Relaxed crystal structures

TiPdPt2 (P4/mmm), relaxed in r2SCAN:
{"group": "P4/mmm", "cell": {"a": 3.925, "c": 3.882}, "sites": [["Ti", "1a", 0, 0, 0], ["Pd", "1c", 0.5, 0.5, 0], ["Pt", "2e", 0, 0.5, 0.5]]}

TiPt2Zn (P4/mmm), relaxed in r2SCAN:
{"group": "P4/mmm", "cell": {"a": 4.013, "c": 3.703}, "sites": [["Ti", "1a", 0, 0, 0], ["Zn", "1c", 0.5, 0.5, 0], ["Pt", "2e", 0, 0.5, 0.5]]}

TiPt2Cd (I4/mmm), relaxed in r2SCAN:
{"group": "I4/mmm", "cell": {"a": 4.074, "c": 7.703}, "sites": [["Ti", "2a", 0, 0, 0], ["Pt", "4d", 0, 0.5, 0.25], ["Cd", "2b", 0, 0, 0.5]]}

MgTiPt2 (I4/mmm), relaxed in r2SCAN:
{"group": "I4/mmm", "cell": {"a": 4.077, "c": 7.4}, "sites": [["Ti", "2a", 0, 0, 0], ["Pt", "4d", 0, 0.5, 0.25], ["Mg", "2b", 0, 0, 0.5]]}

TiPt2Zn (Pmmn), relaxed in r2SCAN:
{"group": "Pmmn", "origin": 1, "cell": {"a": 5.55, "b": 4.541, "c": 4.673}, "sites": [["Ti", "2a", 0, 0, 0.6719], ["Zn", "2b", 0, 0.5, 0.3091], ["Pt", "4f", 0.2501, 0, 0.1901]]}

MgTiPt2 (Pmmn), relaxed in r2SCAN:
{"group": "Pmmn", "origin": 1, "cell": {"a": 5.728, "b": 4.61, "c": 4.689}, "sites": [["Ti", "2a", 0, 0, 0.6991], ["Mg", "2b", 0, 0.5, 0.2909], ["Pt", "4f", 0.2497, 0, 0.201]]}

TiPt2Cd (P4/mmm), relaxed in r2SCAN:
{"group": "P4/mmm", "cell": {"a": 2.896, "c": 7.749}, "sites": [["Cd", "1a", 0, 0, 0], ["Ti", "1b", 0, 0, 0.5], ["Pt", "2h", 0.5, 0.5, 0.2705]]}

TiPt2Cd (Pmma), relaxed in r2SCAN:
{"group": "Pmma", "cell": {"a": 4.69, "b": 2.85, "c": 9.795}, "sites": [["Ti", "2e", 0.25, 0, 0.0975], ["Cd", "2e", 0.25, 0, 0.5954], ["Pt", "2f", 0.25, 0.5, 0.3263], ["Pt", "2f", 0.25, 0.5, 0.8594]]}

TiPt2Cd (Pmmn), relaxed in r2SCAN:
{"group": "Pmmn", "origin": 1, "cell": {"a": 5.713, "b": 4.689, "c": 4.796}, "sites": [["Ti", "2a", 0, 0, 0.6889], ["Cd", "2b", 0, 0.5, 0.3133], ["Pt", "4f", 0.2499, 0, 0.1882]]}
